Relaxed structures: P63/mmc SrAgP(10-10) on Fd-3m Si(100)

2 cells of SrAgP(10-10) on 5 of Si(100), with [1-210] along [01-3]; the film is strained by +4.1% and −2.3% in the plane and −0.1% along its normal. The learned potential PET-MAD placed the film on the substrate, for up to three pairs of terminations. DFT then relaxed up to 6 Å on each side of the interface, with the rest of the substrate held and the rest of the film rigid, and the same atoms of each slab alone.

The interface (24 Ag, 10 H, 24 P, 85 Si and 24 Sr atoms), relaxed in r2SCAN+rVV10:
167
Lattice="3.8403 7.6806 0 -7.6806 3.8403 0 0 0 60.48" pbc="T T F"
H -1.918 1.659 6.702
H -5.758 5.5 6.702
H -1.918 5.5 6.702
H 1.923 5.5 6.702
H -1.918 9.34 6.702
H -5.766 3.691 7.852
H -1.926 3.691 7.852
H -5.766 7.531 7.852
H -1.926 7.531 7.852
H 1.915 7.531 7.852
Si -1.92 2.223 8.075
Si -5.761 6.063 8.075
Si -1.92 6.063 8.075
Si 1.92 6.063 8.075
Si -1.92 9.904 8.075
Si -0.001 1.895 9.367
Si -3.842 5.736 9.367
Si -0.001 5.736 9.367
Si -3.842 9.576 9.367
Si -0.001 9.576 9.367
Si -3.84 3.818 10.723
Si 0 3.818 10.723
Si -3.84 7.658 10.723
Si 0 7.658 10.723
Si -3.84 11.498 10.723
Si -5.761 3.842 12.079
Si -1.921 3.842 12.079
Si 1.92 3.842 12.079
Si -1.921 7.683 12.079
Si 1.92 7.683 12.079
Si -1.92 1.92 13.434
Si -5.76 5.76 13.434
Si -1.92 5.76 13.434
Si 1.92 5.76 13.434
Si -1.92 9.601 13.434
Si -3.84 1.92 14.791
Si 0 1.92 14.791
Si -3.84 5.76 14.791
Si 0 5.76 14.791
Si -3.84 9.601 14.791
Si 0 0 16.149
Si -3.84 3.84 16.149
Si 0 3.84 16.149
Si -3.84 7.681 16.149
Si 0 7.681 16.149
Si -5.76 3.84 17.507
Si -1.92 3.84 17.507
Si 1.92 3.84 17.507
Si -1.92 7.681 17.507
Si 1.92 7.681 17.507
Si -1.92 1.92 18.865
Si -5.76 5.76 18.865
Si -1.92 5.76 18.865
Si 1.92 5.76 18.865
Si -1.92 9.601 18.865
Si -3.84 1.92 20.222
Si 0 1.92 20.222
Si -3.84 5.76 20.222
Si 0 5.76 20.222
Si -3.84 9.601 20.222
Si 0 0 21.58
Si -3.84 3.84 21.58
Si 0 3.84 21.58
Si -3.84 7.681 21.58
Si 0 7.681 21.58
Si -5.76 3.84 22.938
Si -1.92 3.84 22.938
Si 1.92 3.84 22.938
Si -1.92 7.681 22.938
Si 1.92 7.681 22.938
Si -1.92 1.92 24.296
Si -5.76 5.76 24.296
Si -1.92 5.76 24.296
Si 1.92 5.76 24.296
Si -1.92 9.601 24.296
Si -3.843 1.988 25.632
Si 0.009 5.674 25.638
Si 0 1.82 25.659
Si -3.848 5.849 25.663
Si -3.856 9.626 25.679
Si 0.078 7.667 26.847
Si 0.023 3.714 26.997
Si -3.894 3.949 26.993
Si 3.797 7.636 27.135
Si -3.885 7.756 27.092
Si -1.788 7.844 28.226
Si -1.953 3.754 28.289
Si 1.783 7.692 28.442
Si -5.759 3.915 28.451
Si 1.848 3.872 28.517
Si -1.138 5.746 29.185
Si -1.195 9.668 29.646
Si -2.494 1.947 29.711
Si 1.149 5.802 29.772
Si -6.027 5.768 29.912
Ag -3.207 6.913 30.197
Ag -0.521 2.878 31.065
P -4.375 5.141 31.395
P -2.472 9.068 31.438
Sr -5.388 8.18 32.431
Sr -7.366 4.17 32.483
Sr -3.463 2.403 32.65
Sr -1.291 6.253 32.602
P -0.537 3.377 33.69
Ag -4.444 5.37 33.843
P 1.408 7.214 33.814
Ag -2.434 9.118 33.92
Ag -1.455 1.472 35.075
P -5.338 3.409 35.126
Ag 0.468 5.26 35.087
P -3.384 7.201 35.126
Sr -2.437 4.338 36.359
Sr -6.279 6.261 36.359
Sr -0.517 8.178 36.359
Sr -4.358 10.101 36.359
P -1.475 1.459 37.612
Ag -5.318 3.38 37.628
P 0.445 5.3 37.612
Ag -3.398 7.22 37.628
Ag -0.518 3.381 38.894
P -4.358 5.3 38.911
Ag 1.402 7.221 38.894
P -2.438 9.14 38.911
Sr -3.397 2.418 40.162
Sr -7.239 4.341 40.162
Sr -1.477 6.258 40.162
Sr -5.318 8.181 40.162
P -0.515 3.38 41.415
Ag -4.358 5.3 41.431
P 1.405 7.22 41.415
Ag -2.438 9.14 41.431
Ag -1.478 1.461 42.697
P -5.318 3.38 42.714
Ag 0.442 5.301 42.697
P -3.398 7.22 42.714
Sr -2.437 4.338 43.966
Sr -6.279 6.261 43.965
Sr -0.517 8.178 43.966
Sr -4.358 10.101 43.965
P -1.475 1.459 45.218
Ag -5.318 3.38 45.234
P 0.445 5.3 45.218
Ag -3.398 7.22 45.234
Ag -0.518 3.381 46.501
P -4.358 5.3 46.517
Ag 1.402 7.221 46.501
P -2.438 9.14 46.517
Sr -3.397 2.418 47.769
Sr -7.239 4.341 47.769
Sr -1.477 6.258 47.769
Sr -5.318 8.181 47.769
P -0.516 3.38 49.009
Ag -4.356 5.3 49.045
P 1.404 7.22 49.009
Ag -2.436 9.14 49.045
Ag -1.483 1.462 50.276
Ag 0.437 5.302 50.276
P -5.315 3.381 50.441
P -3.395 7.221 50.441
Sr -2.443 4.341 51.491
Sr -6.268 6.26 51.491
Sr -0.523 8.181 51.491
Sr -4.348 10.101 51.491
P -1.465 1.463 52.78
P 0.455 5.304 52.78
Ag -0.515 3.387 53.797
Ag 1.405 7.227 53.797

The strained slab of P63/mmc SrAgP(10-10) alone (24 Ag, 24 P and 24 Sr atoms), relaxed in r2SCAN+rVV10:
72
Lattice="3.8403 7.6806 0 -7.6806 3.8403 0 0 0 38.4" pbc="T T F"
Ag -5.345 3.42 7.475
Ag -3.424 7.26 7.475
P -4.382 5.338 8.482
P -2.462 9.179 8.482
Sr -3.421 2.454 9.763
Sr -7.268 4.378 9.765
Sr -1.501 6.295 9.763
Sr -5.348 8.218 9.765
P -0.544 3.416 10.843
P 1.376 7.256 10.843
Ag -4.385 5.337 10.982
Ag -2.465 9.177 10.982
Ag -1.505 1.496 12.226
Ag 0.415 5.336 12.226
P -5.344 3.416 12.256
P -3.424 7.257 12.256
Sr -2.464 4.374 13.495
Sr -6.306 6.298 13.495
Sr -0.544 8.215 13.495
Sr -4.386 10.138 13.495
P -1.503 1.496 14.748
P 0.417 5.336 14.748
Ag -5.346 3.416 14.764
Ag -3.426 7.256 14.764
Ag -0.546 3.417 16.03
P -4.385 5.337 16.047
Ag 1.375 7.257 16.03
P -2.465 9.177 16.047
Sr -3.424 2.454 17.299
Sr -7.266 4.377 17.298
Sr -1.504 6.295 17.299
Sr -5.346 8.218 17.298
P -0.543 3.416 18.551
Ag -4.386 5.336 18.567
P 1.378 7.256 18.551
Ag -2.466 9.176 18.567
Ag -1.506 1.497 19.834
Ag 0.415 5.337 19.834
P -5.345 3.417 19.85
P -3.425 7.257 19.85
Sr -2.464 4.374 21.102
Sr -6.306 6.298 21.102
Sr -0.544 8.215 21.102
Sr -4.386 10.138 21.102
P -1.503 1.496 22.354
Ag -5.346 3.416 22.37
P 0.417 5.336 22.354
Ag -3.426 7.256 22.37
Ag -0.546 3.417 23.637
Ag 1.375 7.257 23.637
P -4.385 5.337 23.653
P -2.465 9.177 23.653
Sr -3.424 2.454 24.905
Sr -7.266 4.377 24.905
Sr -1.504 6.295 24.905
Sr -5.346 8.218 24.905
P -0.543 3.417 26.145
P 1.377 7.257 26.145
Ag -4.383 5.336 26.181
Ag -2.463 9.177 26.181
Ag -1.51 1.498 27.412
Ag 0.41 5.338 27.412
P -5.342 3.417 27.578
P -3.422 7.258 27.578
Sr -2.47 4.378 28.627
Sr -6.296 6.297 28.627
Sr -0.55 8.218 28.627
Sr -4.375 10.137 28.627
P -1.492 1.5 29.916
P 0.428 5.34 29.916
Ag -0.543 3.424 30.934
Ag 1.377 7.264 30.934
